Relaxed structures from a DFT study of the etch step (*O)SiF3 + CF4(g) → *OCF3 + SiF4(g) (CF4 breaking the last Si-O back bond; once the site has reacted with 1 HF) on amorphous SiO2 with 4.1 F per nm²

They can include metastable forms, forms that only their symmetry keeps from distorting, and reference structures, such as a clean host or a free molecule. Many lattices were held, and may come from another functional. Learned potentials proposed many of the starting structures, and made any amorphous part.

A slab (7 F, 7 H, 54 O and 29 Si atoms), relaxed in r2SCAN+rVV10 with the first 34 atoms held:
97
Lattice="12.0481 0 0 -0.1842 12.0409 0 0 0 25" pbc="T T F"
H 6.495 8.504 6
H 1.397 2.37 6.221
H 5.891 4.253 6.189
H 11.44 11.547 6.235
O 0.269 11.591 6.618
O 0.771 2.226 6.933
O 8.161 3.645 7.092
H 10.633 4.226 7.212
Si 6.606 3.958 7.436
Si 6.571 8.685 7.449
Si 0.771 0.764 7.654
O 7.192 10.182 7.744
H 2.94 4.14 7.884
Si 9.444 3.98 8.027
O 5.941 2.668 8.148
O 7.549 7.546 8.092
O 5.076 8.57 8.086
O 2.237 0.405 8.21
O 6.488 5.182 8.481
O 9.145 0.083 8.704
O 11.695 0.874 8.784
O 9.067 5.368 8.81
O 3.884 10.753 8.875
O 9.703 2.679 8.951
Si 7.654 6.183 8.968
Si 7.948 10.878 9.001
Si 3.326 0.06 9.347
Si 10.2 1.178 9.301
Si 4.285 9.267 9.312
O 8.806 9.659 9.647
O 2.968 8.441 9.835
O 6.863 11.426 10.101
O 5.329 9.28 10.562
O 2.308 11.819 10.685
Si 3.016 4.294 9.33
O 2.998 5.888 9.477
O 4.471 1.165 9.662
Si 5.361 2.516 9.66
O 4.388 3.751 9.991
O 1.813 3.567 10.143
O 7.286 6.451 10.506
Si 2.839 7.026 10.582
O 6.547 2.621 10.778
O 10.355 1.109 10.904
Si 9.175 9.46 11.224
O 1.385 6.792 11.28
O 10.654 10 11.529
O 11.742 3.297 11.553
O 4.115 7.041 11.595
Si 1.315 3.307 11.665
O 9.009 7.932 11.679
Si 7.113 11.5 11.711
O 9.06 3.216 11.762
Si 10.471 2.377 11.909
Si 4.99 8.386 11.924
O 7.991 0.876 12.037
Si 7.626 2.445 11.967
Si 7.673 7.047 11.957
Si 1.994 0.272 12.137
O 8.134 10.333 12.1
O 1.942 1.906 12.22
O 0.316 11.778 12.365
O 6.418 7.923 12.522
O 1.73 4.574 12.621
Si 1.18 6.109 12.745
O 5.866 11.414 12.749
H 8.62 5.217 12.813
Si 11.394 10.589 12.837
O 4.047 9.267 12.896
O 7.974 5.896 13.041
O 2.747 11.603 13.252
O 10.714 1.86 13.41
O 11.727 6.063 13.408
O 0.18 9.337 13.431
O 7.147 2.841 13.463
O 1.939 7.189 13.706
O 10.344 11.275 13.884
Si 3.377 10.283 13.965
Si 1.152 8.459 14.389
F 8.754 8.49 14.45
Si 5.891 11.453 14.394
Si 10.263 0.728 14.466
Si 7.389 1.97 14.819
O 8.741 1.081 14.858
O 2.294 9.487 14.88
F 7.113 10.609 14.909
O 4.54 10.8 14.95
O 6.177 0.916 14.951
Si 11.486 6.332 15.012
O 9.921 6.367 15.357
O 0.162 7.727 15.459
Si 8.778 7.46 15.635
F 11.147 0.883 15.756
F 0.079 5.13 15.796
F 7.381 6.79 15.797
F 7.38 2.971 16.021
F 9.098 8.251 16.948

A slab (7 F, 7 H, 54 O and 29 Si atoms), relaxed in r2SCAN+rVV10 with the first 34 atoms held:
97
Lattice="12.0481 0 0 -0.1842 12.0409 0 0 0 25" pbc="T T F"
H 6.495 8.504 6
H 1.397 2.37 6.221
H 5.891 4.253 6.189
H 11.44 11.547 6.235
O 0.269 11.591 6.618
O 0.771 2.226 6.933
O 8.161 3.645 7.092
H 10.633 4.226 7.212
Si 6.606 3.958 7.436
Si 6.571 8.685 7.449
Si 0.771 0.764 7.654
O 7.192 10.182 7.744
H 2.94 4.14 7.884
Si 9.444 3.98 8.027
O 5.941 2.668 8.148
O 7.549 7.546 8.092
O 5.076 8.57 8.086
O 2.237 0.405 8.21
O 6.488 5.182 8.481
O 9.145 0.083 8.704
O 11.695 0.874 8.784
O 9.067 5.368 8.81
O 3.884 10.753 8.875
O 9.703 2.679 8.951
Si 7.654 6.183 8.968
Si 7.948 10.878 9.001
Si 3.326 0.06 9.347
Si 10.2 1.178 9.301
Si 4.285 9.267 9.312
O 8.806 9.659 9.647
O 2.968 8.441 9.835
O 6.863 11.426 10.101
O 5.329 9.28 10.562
O 2.308 11.819 10.685
Si 3.017 4.297 9.328
O 2.997 5.89 9.475
O 4.468 1.167 9.661
Si 5.358 2.518 9.658
O 4.391 3.757 9.99
O 1.819 3.566 10.14
O 7.276 6.461 10.506
Si 2.832 7.027 10.581
O 6.541 2.621 10.776
O 10.356 1.091 10.903
Si 9.173 9.461 11.227
O 1.378 6.793 11.277
O 11.748 3.287 11.533
O 10.651 9.997 11.538
O 4.107 7.041 11.597
O 9.066 3.191 11.704
Si 1.316 3.308 11.661
O 9.004 7.935 11.696
Si 7.105 11.499 11.711
Si 10.471 2.377 11.892
Si 7.638 2.457 11.948
Si 4.98 8.39 11.923
Si 7.672 7.05 11.958
Si 1.99 0.274 12.136
O 7.96 0.88 12.069
O 8.133 10.338 12.1
O 1.946 1.909 12.22
O 0.313 11.782 12.365
O 6.404 7.918 12.522
O 1.726 4.578 12.617
Si 1.173 6.113 12.743
O 5.847 11.391 12.733
Si 11.387 10.597 12.843
O 4.037 9.268 12.898
O 8.091 5.913 13.019
O 2.742 11.605 13.253
O 10.711 1.872 13.399
O 7.166 2.902 13.445
H 7.429 5.354 13.436
O 11.729 6.068 13.418
O 0.172 9.35 13.449
O 1.938 7.199 13.697
O 10.335 11.291 13.884
Si 3.372 10.287 13.967
Si 1.151 8.463 14.393
Si 5.882 11.466 14.374
Si 10.258 0.748 14.459
F 8.743 8.476 14.505
Si 7.385 1.997 14.79
O 6.167 0.946 14.888
O 8.737 1.115 14.858
O 2.295 9.489 14.886
F 7.113 10.643 14.904
O 4.538 10.813 14.947
Si 11.497 6.326 15.022
O 9.94 6.355 15.404
O 0.171 7.725 15.467
Si 8.742 7.389 15.636
F 7.368 6.639 15.662
F 11.139 0.904 15.751
F 0.104 5.127 15.8
F 7.338 2.995 15.995
F 8.911 8.124 17.008

A slab (7 F, 7 H, 54 O and 29 Si atoms), relaxed in r2SCAN+rVV10 with the first 34 atoms held:
97
Lattice="12.0481 0 0 -0.1842 12.0409 0 0 0 25" pbc="T T F"
H 6.495 8.504 6
H 1.397 2.37 6.221
H 5.891 4.253 6.189
H 11.44 11.547 6.235
O 0.269 11.591 6.618
O 0.771 2.226 6.933
O 8.161 3.645 7.092
H 10.633 4.226 7.212
Si 6.606 3.958 7.436
Si 6.571 8.685 7.449
Si 0.771 0.764 7.654
O 7.192 10.182 7.744
H 2.94 4.14 7.884
Si 9.444 3.98 8.027
O 5.941 2.668 8.148
O 7.549 7.546 8.092
O 5.076 8.57 8.086
O 2.237 0.405 8.21
O 6.488 5.182 8.481
O 9.145 0.083 8.704
O 11.695 0.874 8.784
O 9.067 5.368 8.81
O 3.884 10.753 8.875
O 9.703 2.679 8.951
Si 7.654 6.183 8.968
Si 7.948 10.878 9.001
Si 3.326 0.06 9.347
Si 10.2 1.178 9.301
Si 4.285 9.267 9.312
O 8.806 9.659 9.647
O 2.968 8.441 9.835
O 6.863 11.426 10.101
O 5.329 9.28 10.562
O 2.308 11.819 10.685
Si 3.007 4.297 9.331
O 2.992 5.891 9.472
O 4.47 1.164 9.659
Si 5.356 2.518 9.66
O 4.379 3.75 9.989
O 1.799 3.586 10.151
O 7.295 6.483 10.498
Si 2.84 7.026 10.581
O 6.536 2.62 10.784
O 10.339 1.115 10.905
Si 9.178 9.469 11.225
O 1.388 6.802 11.285
O 10.654 10.021 11.515
O 11.725 3.297 11.556
O 4.123 7.03 11.585
Si 1.299 3.319 11.672
O 9.009 7.953 11.733
Si 7.107 11.494 11.708
O 9.033 3.211 11.788
Si 10.453 2.379 11.919
Si 4.991 8.379 11.921
O 7.975 0.87 12.05
Si 7.598 2.435 11.988
Si 7.677 7.045 11.962
Si 2.002 0.285 12.138
O 8.139 10.34 12.101
O 1.945 1.921 12.217
O 0.32 11.803 12.366
O 6.416 7.912 12.532
O 1.695 4.587 12.635
H 8.584 5.138 12.658
O 5.853 11.379 12.731
Si 1.165 6.13 12.752
Si 11.399 10.607 12.824
O 4.023 9.256 12.874
O 7.998 5.837 12.979
O 2.763 11.616 13.25
O 10.71 1.848 13.41
O 11.706 6.126 13.402
O 0.2 9.353 13.389
O 7.082 2.801 13.48
O 1.934 7.2 13.718
O 10.344 11.274 13.882
Si 3.379 10.281 13.951
Si 1.152 8.487 14.377
Si 5.908 11.385 14.375
Si 10.255 0.727 14.472
Si 7.356 1.928 14.83
F 9.185 4.1 14.841
F 7.145 10.533 14.842
O 6.18 0.836 14.95
O 8.733 1.08 14.873
O 2.289 9.511 14.874
O 4.56 10.739 14.941
Si 11.454 6.423 15.002
O 9.887 6.501 15.351
O 0.144 7.799 15.452
F 7.393 5.801 15.719
F 11.139 0.876 15.761
F 0.033 5.212 15.798
Si 8.874 5.329 15.789
F 7.238 2.877 16.075
F 9.17 4.871 17.255

A slab (7 F, 7 H, 54 O and 29 Si atoms), relaxed in r2SCAN+rVV10 with the first 34 atoms held:
97
Lattice="12.0481 0 0 -0.1842 12.0409 0 0 0 27.5" pbc="T T F"
H 6.495 8.504 6
H 1.397 2.37 6.221
H 5.891 4.253 6.189
H 11.44 11.547 6.235
O 0.269 11.591 6.618
O 0.771 2.226 6.933
O 8.161 3.645 7.092
H 10.633 4.226 7.212
Si 6.606 3.958 7.436
Si 6.571 8.685 7.449
Si 0.771 0.764 7.654
O 7.192 10.182 7.743
H 2.94 4.14 7.884
Si 9.444 3.98 8.027
O 5.941 2.668 8.148
O 7.549 7.546 8.092
O 5.076 8.57 8.086
O 2.237 0.405 8.21
O 6.488 5.182 8.481
O 9.145 0.083 8.704
O 11.695 0.874 8.784
O 9.067 5.368 8.81
O 3.884 10.753 8.875
O 9.703 2.679 8.951
Si 7.654 6.183 8.968
Si 7.948 10.878 9
Si 3.326 0.06 9.347
Si 10.2 1.178 9.301
Si 4.285 9.267 9.312
O 8.806 9.659 9.647
O 2.968 8.441 9.835
O 6.863 11.426 10.101
O 5.329 9.28 10.562
O 2.308 11.819 10.685
Si 3.016 4.294 9.331
O 2.994 5.888 9.478
O 4.471 1.165 9.662
Si 5.361 2.516 9.661
O 4.389 3.752 9.991
O 1.814 3.565 10.144
O 7.286 6.451 10.506
Si 2.838 7.027 10.583
O 6.547 2.62 10.78
O 10.356 1.109 10.904
Si 9.176 9.46 11.223
O 1.386 6.794 11.286
O 10.656 9.996 11.526
O 11.743 3.297 11.554
O 4.116 7.04 11.594
Si 1.317 3.307 11.667
O 9.009 7.931 11.678
Si 7.114 11.5 11.71
O 9.061 3.216 11.762
Si 10.472 2.377 11.909
Si 4.99 8.386 11.924
O 7.993 0.875 12.038
Si 7.627 2.445 11.968
Si 7.672 7.048 11.957
Si 1.994 0.272 12.138
O 8.136 10.333 12.099
O 1.943 1.906 12.222
O 0.317 11.777 12.366
O 6.418 7.923 12.524
O 1.731 4.574 12.623
O 5.863 11.415 12.744
H 8.621 5.219 12.816
Si 1.183 6.109 12.751
Si 11.396 10.585 12.834
O 4.045 9.267 12.895
O 7.973 5.897 13.043
O 2.749 11.603 13.251
O 10.713 1.857 13.408
O 11.731 6.061 13.416
O 0.184 9.334 13.427
O 7.152 2.84 13.465
O 1.942 7.187 13.713
O 10.345 11.27 13.881
Si 3.378 10.283 13.964
Si 1.155 8.461 14.391
F 8.754 8.485 14.445
Si 5.892 11.452 14.388
Si 10.264 0.722 14.463
Si 7.393 1.967 14.82
O 6.18 0.913 14.949
O 8.744 1.077 14.86
O 2.296 9.49 14.881
F 7.118 10.605 14.893
O 4.543 10.799 14.948
Si 11.491 6.335 15.02
O 9.925 6.37 15.365
O 0.163 7.733 15.462
Si 8.782 7.465 15.638
F 11.152 0.876 15.749
F 0.084 5.138 15.811
F 7.388 6.792 15.811
F 7.382 2.963 16.025
F 9.103 8.269 16.943

A slab (1 C, 11 F, 7 H, 54 O and 29 Si atoms), relaxed in r2SCAN+rVV10 with the first 34 atoms held:
102
Lattice="12.0481 0 0 -0.1842 12.0409 0 0 0 27.5" pbc="T T F"
H 6.495 8.504 6
H 1.397 2.37 6.221
H 5.891 4.253 6.189
H 11.44 11.547 6.235
O 0.269 11.591 6.618
O 0.771 2.226 6.933
O 8.161 3.645 7.092
H 10.633 4.226 7.212
Si 6.606 3.958 7.436
Si 6.571 8.685 7.449
Si 0.771 0.764 7.654
O 7.192 10.182 7.743
H 2.94 4.14 7.884
Si 9.444 3.98 8.027
O 5.941 2.668 8.148
O 7.549 7.546 8.092
O 5.076 8.57 8.086
O 2.237 0.405 8.21
O 6.488 5.182 8.481
O 9.145 0.083 8.704
O 11.695 0.874 8.784
O 9.067 5.368 8.81
O 3.884 10.753 8.875
O 9.703 2.679 8.951
Si 7.654 6.183 8.968
Si 7.948 10.878 9
Si 3.326 0.06 9.347
Si 10.2 1.178 9.301
Si 4.285 9.267 9.312
O 8.806 9.659 9.647
O 2.968 8.441 9.835
O 6.863 11.426 10.101
O 5.329 9.28 10.562
O 2.308 11.819 10.685
Si 3.015 4.292 9.33
O 2.996 5.886 9.476
O 4.471 1.164 9.664
Si 5.361 2.516 9.661
O 4.388 3.75 9.992
O 1.812 3.565 10.144
O 7.289 6.454 10.506
Si 2.841 7.025 10.58
O 6.546 2.62 10.781
O 10.35 1.11 10.906
Si 9.175 9.462 11.223
O 1.387 6.795 11.28
O 10.653 10.006 11.524
O 11.744 3.292 11.56
O 4.118 7.036 11.591
Si 1.318 3.305 11.668
O 9.01 7.935 11.685
Si 7.11 11.496 11.71
O 9.057 3.214 11.768
Si 10.469 2.376 11.914
Si 4.99 8.384 11.923
O 7.982 0.873 12.049
Si 7.622 2.444 11.973
Si 7.674 7.049 11.959
Si 1.996 0.271 12.139
O 8.135 10.334 12.1
O 1.948 1.906 12.225
O 0.316 11.784 12.37
O 6.417 7.923 12.525
O 1.733 4.576 12.62
Si 1.181 6.109 12.741
O 5.855 11.397 12.737
H 8.612 5.207 12.802
Si 11.389 10.595 12.834
O 4.036 9.258 12.891
O 7.977 5.893 13.04
O 2.75 11.599 13.254
O 10.706 1.859 13.416
O 11.724 6.062 13.394
O 0.177 9.342 13.424
O 7.143 2.841 13.47
O 1.932 7.188 13.711
O 10.335 11.277 13.88
Si 3.373 10.274 13.963
Si 1.143 8.463 14.386
Si 5.889 11.432 14.381
Si 10.254 0.727 14.472
F 8.754 8.428 14.504
Si 7.373 1.959 14.82
O 6.167 0.896 14.933
O 8.735 1.085 14.873
O 2.287 9.487 14.88
F 7.122 10.596 14.883
O 4.544 10.775 14.948
Si 11.506 6.319 15.003
O 9.945 6.301 15.375
O 0.143 7.734 15.449
Si 8.784 7.374 15.668
F 11.144 0.869 15.759
F 0.167 5.141 15.764
F 7.394 6.686 15.813
F 7.319 2.943 16.035
F 10.032 3.502 16.628
F 9.094 8.142 16.998
F 8.722 4.83 17.735
C 9.755 4.003 17.827
F 10.807 4.669 18.279
F 9.462 3.017 18.657

A slab (1 C, 11 F, 7 H, 54 O and 29 Si atoms), relaxed in r2SCAN+rVV10 with the first 34 atoms held:
102
Lattice="12.0481 0 0 -0.1842 12.0409 0 0 0 27.5" pbc="T T F"
H 6.495 8.504 6
H 1.397 2.37 6.221
H 5.891 4.253 6.189
H 11.44 11.547 6.235
O 0.269 11.591 6.618
O 0.771 2.226 6.933
O 8.161 3.645 7.092
H 10.633 4.226 7.212
Si 6.606 3.958 7.436
Si 6.571 8.685 7.449
Si 0.771 0.764 7.654
O 7.192 10.182 7.743
H 2.94 4.14 7.884
Si 9.444 3.98 8.027
O 5.941 2.668 8.148
O 7.549 7.546 8.092
O 5.076 8.57 8.086
O 2.237 0.405 8.21
O 6.488 5.182 8.481
O 9.145 0.083 8.704
O 11.695 0.874 8.784
O 9.067 5.368 8.81
O 3.884 10.753 8.875
O 9.703 2.679 8.951
Si 7.654 6.183 8.968
Si 7.948 10.878 9
Si 3.326 0.06 9.347
Si 10.2 1.178 9.301
Si 4.285 9.267 9.312
O 8.806 9.659 9.647
O 2.968 8.441 9.835
O 6.863 11.426 10.101
O 5.329 9.28 10.562
O 2.308 11.819 10.685
Si 3.013 4.289 9.328
O 2.987 5.884 9.472
O 4.47 1.165 9.662
Si 5.361 2.517 9.662
O 4.386 3.752 9.991
O 1.81 3.555 10.134
O 7.292 6.475 10.502
Si 2.837 7.024 10.575
O 6.541 2.62 10.787
O 10.346 1.113 10.905
Si 9.165 9.461 11.231
O 1.38 6.796 11.273
O 11.736 3.3 11.547
O 10.642 10.005 11.539
O 4.114 7.031 11.586
Si 1.311 3.302 11.657
O 8.996 7.944 11.73
Si 7.104 11.501 11.706
O 9.046 3.213 11.774
Si 10.463 2.383 11.911
Si 4.982 8.381 11.919
Si 7.612 2.446 11.986
Si 7.661 7.043 11.971
Si 1.991 0.27 12.137
O 7.973 0.874 12.055
O 8.127 10.34 12.104
O 1.936 1.904 12.221
O 0.316 11.772 12.362
O 6.405 7.924 12.531
O 1.739 4.573 12.603
Si 1.187 6.104 12.732
O 5.833 11.396 12.712
H 8.59 5.196 12.829
Si 11.384 10.595 12.844
O 4.014 9.255 12.875
O 7.93 5.869 13.031
O 2.744 11.603 13.257
O 10.717 1.864 13.406
O 11.741 6.04 13.419
O 0.164 9.337 13.44
O 7.121 2.83 13.482
O 1.934 7.189 13.699
O 10.353 11.297 13.899
Si 3.364 10.271 13.955
Si 1.144 8.459 14.383
Si 5.879 11.415 14.353
Si 10.267 0.751 14.481
Si 7.369 1.945 14.829
F 7.121 10.555 14.809
O 6.179 0.862 14.928
O 8.743 1.095 14.87
F 9.4 4.205 14.853
O 2.283 9.485 14.879
O 4.546 10.755 14.935
Si 11.609 6.272 15.038
F 9.338 8.847 14.955
O 10.053 6.224 15.515
O 0.169 7.715 15.462
F 11.163 0.931 15.757
F 0.338 5.107 15.755
C 9.32 5.146 15.838
F 8.059 5.503 15.99
F 7.272 2.884 16.074
Si 9.018 9.188 16.448
F 9.144 10.731 16.676
F 7.589 8.69 16.822
F 9.746 4.562 16.959
F 10.054 8.484 17.382

A slab (1 C, 11 F, 7 H, 54 O and 29 Si atoms), relaxed in r2SCAN+rVV10 with the first 34 atoms held:
102
Lattice="12.0481 0 0 -0.1842 12.0409 0 0 0 27.5" pbc="T T F"
H 6.495 8.504 6
H 1.397 2.37 6.221
H 5.891 4.253 6.189
H 11.44 11.547 6.235
O 0.269 11.591 6.618
O 0.771 2.226 6.933
O 8.161 3.645 7.092
H 10.633 4.226 7.212
Si 6.606 3.958 7.436
Si 6.571 8.685 7.449
Si 0.771 0.764 7.654
O 7.192 10.182 7.743
H 2.94 4.14 7.884
Si 9.444 3.98 8.027
O 5.941 2.668 8.148
O 7.549 7.546 8.092
O 5.076 8.57 8.086
O 2.237 0.405 8.21
O 6.488 5.182 8.481
O 9.145 0.083 8.704
O 11.695 0.874 8.784
O 9.067 5.368 8.81
O 3.884 10.753 8.875
O 9.703 2.679 8.951
Si 7.654 6.183 8.968
Si 7.948 10.878 9
Si 3.326 0.06 9.347
Si 10.2 1.178 9.301
Si 4.285 9.267 9.312
O 8.806 9.659 9.647
O 2.968 8.441 9.835
O 6.863 11.426 10.101
O 5.329 9.28 10.562
O 2.308 11.819 10.685
Si 3.014 4.294 9.33
O 2.995 5.888 9.475
O 4.471 1.165 9.662
Si 5.361 2.517 9.661
O 4.386 3.751 9.992
O 1.809 3.57 10.143
O 7.3 6.465 10.506
Si 2.839 7.026 10.58
O 6.547 2.623 10.78
O 10.354 1.11 10.904
Si 9.173 9.464 11.225
O 1.388 6.796 11.283
O 10.655 10.008 11.507
O 11.746 3.292 11.567
O 4.115 7.038 11.592
Si 1.32 3.311 11.669
O 9.009 7.944 11.716
Si 7.11 11.501 11.71
O 9.062 3.216 11.763
Si 10.472 2.374 11.915
Si 4.988 8.384 11.923
O 7.989 0.876 12.039
Si 7.627 2.446 11.97
Si 7.673 7.047 11.967
Si 1.996 0.279 12.135
O 8.134 10.337 12.101
O 1.956 1.913 12.221
O 0.311 11.802 12.357
O 6.411 7.917 12.524
O 1.74 4.579 12.62
Si 1.188 6.112 12.747
O 5.855 11.413 12.736
H 8.596 5.182 12.778
Si 11.397 10.599 12.812
O 4.038 9.266 12.89
O 7.97 5.873 13.029
O 2.745 11.606 13.25
O 10.703 1.847 13.414
O 11.735 6.062 13.404
O 0.205 9.352 13.385
O 7.154 2.842 13.467
O 1.937 7.194 13.714
O 10.335 11.26 13.862
Si 3.375 10.285 13.96
Si 1.149 8.479 14.373
Si 5.888 11.45 14.381
Si 10.249 0.707 14.46
F 8.37 8.231 14.667
Si 7.382 1.963 14.82
O 6.165 0.913 14.936
O 8.73 1.065 14.863
O 2.29 9.498 14.878
F 7.122 10.615 14.881
O 4.542 10.793 14.944
Si 11.509 6.35 15.006
O 9.951 6.295 15.351
O 0.127 7.779 15.43
F 11.141 0.828 15.75
F 0.197 5.213 15.808
Si 8.647 7.133 15.752
F 7.415 6.191 15.915
F 7.344 2.953 16.03
F 10.168 3.412 16.043
F 8.883 7.869 17.116
C 10.32 3.355 17.367
F 11.583 3.12 17.66
F 9.56 2.389 17.853
F 9.948 4.518 17.889

A slab (1 C, 11 F, 7 H, 54 O and 29 Si atoms), relaxed in r2SCAN+rVV10 with the first 34 atoms held:
102
Lattice="12.0481 0 0 -0.1842 12.0409 0 0 0 27.5" pbc="T T F"
H 6.495 8.504 6
H 1.397 2.37 6.221
H 5.891 4.253 6.189
H 11.44 11.547 6.235
O 0.269 11.591 6.618
O 0.771 2.226 6.933
O 8.161 3.645 7.092
H 10.633 4.226 7.212
Si 6.606 3.958 7.436
Si 6.571 8.685 7.449
Si 0.771 0.764 7.654
O 7.192 10.182 7.743
H 2.94 4.14 7.884
Si 9.444 3.98 8.027
O 5.941 2.668 8.148
O 7.549 7.546 8.092
O 5.076 8.57 8.086
O 2.237 0.405 8.21
O 6.488 5.182 8.481
O 9.145 0.083 8.704
O 11.695 0.874 8.784
O 9.067 5.368 8.81
O 3.884 10.753 8.875
O 9.703 2.679 8.951
Si 7.654 6.183 8.968
Si 7.948 10.878 9
Si 3.326 0.06 9.347
Si 10.2 1.178 9.301
Si 4.285 9.267 9.312
O 8.806 9.659 9.647
O 2.968 8.441 9.835
O 6.863 11.426 10.101
O 5.329 9.28 10.562
O 2.308 11.819 10.685
Si 3.016 4.296 9.331
O 2.994 5.89 9.48
O 4.47 1.166 9.662
Si 5.361 2.517 9.661
O 4.39 3.754 9.99
O 1.816 3.569 10.146
O 7.276 6.45 10.503
Si 2.836 7.028 10.586
O 6.543 2.621 10.785
O 10.354 1.111 10.904
Si 9.175 9.458 11.224
O 1.383 6.795 11.287
O 11.739 3.303 11.543
O 10.653 9.994 11.533
O 4.114 7.042 11.597
Si 1.312 3.31 11.666
O 9.003 7.928 11.672
Si 7.115 11.5 11.71
O 9.057 3.218 11.761
Si 10.47 2.383 11.904
Si 4.989 8.387 11.925
O 7.993 0.876 12.038
Si 7.625 2.445 11.972
Si 7.666 7.045 11.952
Si 1.995 0.274 12.137
O 8.135 10.334 12.099
O 1.938 1.909 12.222
O 0.32 11.774 12.36
O 6.418 7.926 12.523
O 1.719 4.577 12.627
O 5.868 11.413 12.749
H 8.634 5.233 12.821
Si 1.175 6.113 12.753
Si 11.397 10.587 12.837
O 4.044 9.271 12.892
O 7.969 5.897 13.038
O 2.753 11.61 13.253
O 10.718 1.873 13.406
O 11.724 6.074 13.422
O 0.188 9.336 13.429
O 7.152 2.833 13.473
O 1.942 7.191 13.71
O 10.359 11.288 13.884
Si 3.381 10.287 13.964
Si 1.16 8.465 14.392
F 9.105 8.737 14.384
Si 5.9 11.44 14.393
Si 10.279 0.738 14.464
Si 7.401 1.96 14.826
O 8.757 1.079 14.864
O 2.299 9.495 14.882
F 7.121 10.58 14.892
O 6.196 0.898 14.961
Si 11.46 6.367 15.019
O 4.547 10.794 14.951
O 9.89 6.482 15.342
O 0.176 7.739 15.469
F 7.392 7.253 15.56
Si 8.881 7.714 15.556
F 11.171 0.903 15.746
F -0.016 5.149 15.829
F 7.386 2.954 16.033
F 9.178 8.446 16.907
F 5.976 5.257 17.168
F 8.051 5.545 17.728
C 6.787 5.664 18.128
F 6.538 6.933 18.414
F 6.604 4.922 19.209

A slab (1 C, 11 F, 7 H, 54 O and 29 Si atoms), relaxed in r2SCAN+rVV10 with the first 34 atoms held:
102
Lattice="12.0481 0 0 -0.1842 12.0409 0 0 0 27.5" pbc="T T F"
H 6.495 8.504 6
H 1.397 2.37 6.221
H 5.891 4.253 6.189
H 11.44 11.547 6.235
O 0.269 11.591 6.618
O 0.771 2.226 6.933
O 8.161 3.645 7.092
H 10.633 4.226 7.212
Si 6.606 3.958 7.436
Si 6.571 8.685 7.449
Si 0.771 0.764 7.654
O 7.192 10.182 7.743
H 2.94 4.14 7.884
Si 9.444 3.98 8.027
O 5.941 2.668 8.148
O 7.549 7.546 8.092
O 5.076 8.57 8.086
O 2.237 0.405 8.21
O 6.488 5.182 8.481
O 9.145 0.083 8.704
O 11.695 0.874 8.784
O 9.067 5.368 8.81
O 3.884 10.753 8.875
O 9.703 2.679 8.951
Si 7.654 6.183 8.968
Si 7.948 10.878 9
Si 3.326 0.06 9.347
Si 10.2 1.178 9.301
Si 4.285 9.267 9.312
O 8.806 9.659 9.647
O 2.968 8.441 9.835
O 6.863 11.426 10.101
O 5.329 9.28 10.562
O 2.308 11.819 10.685
Si 3.016 4.295 9.33
O 2.994 5.889 9.479
O 4.471 1.165 9.662
Si 5.361 2.517 9.662
O 4.389 3.753 9.991
O 1.814 3.568 10.144
O 7.277 6.452 10.503
Si 2.838 7.027 10.584
O 6.544 2.621 10.784
O 10.354 1.111 10.904
Si 9.175 9.458 11.224
O 1.385 6.794 11.286
O 11.74 3.301 11.547
O 10.654 9.994 11.53
O 4.115 7.041 11.595
Si 1.313 3.309 11.665
O 9.003 7.928 11.676
Si 7.115 11.499 11.711
O 9.058 3.217 11.763
Si 10.47 2.381 11.906
Si 4.989 8.387 11.925
O 7.991 0.875 12.038
Si 7.625 2.445 11.972
Si 7.666 7.046 11.953
Si 1.993 0.273 12.137
O 8.136 10.334 12.099
O 1.938 1.907 12.221
O 0.318 11.774 12.36
O 6.417 7.927 12.524
O 1.725 4.575 12.624
O 5.867 11.408 12.749
H 8.633 5.237 12.828
Si 1.179 6.11 12.751
Si 11.396 10.585 12.835
O 4.041 9.269 12.892
O 7.964 5.898 13.04
O 2.748 11.607 13.252
O 10.716 1.868 13.408
O 11.725 6.067 13.414
O 0.186 9.333 13.426
O 7.149 2.833 13.472
O 1.942 7.187 13.712
O 10.356 11.282 13.883
Si 3.375 10.284 13.964
Si 1.156 8.461 14.39
F 9.058 8.71 14.412
Si 5.895 11.437 14.393
Si 10.275 0.732 14.464
Si 7.397 1.957 14.824
O 8.753 1.076 14.863
O 2.294 9.491 14.881
F 7.112 10.577 14.9
O 4.54 10.795 14.949
O 6.191 0.897 14.958
Si 11.461 6.355 15.011
O 9.889 6.453 15.328
O 0.166 7.733 15.463
F 7.385 7.198 15.611
Si 8.87 7.671 15.576
F 11.164 0.895 15.749
F -0.004 5.142 15.821
F 7.38 2.948 16.034
F 9.193 8.388 16.929
F 6.063 5.199 17.402
F 8.218 5.335 17.59
C 7.057 5.492 18.22
F 6.947 6.75 18.622
F 7.02 4.686 19.27
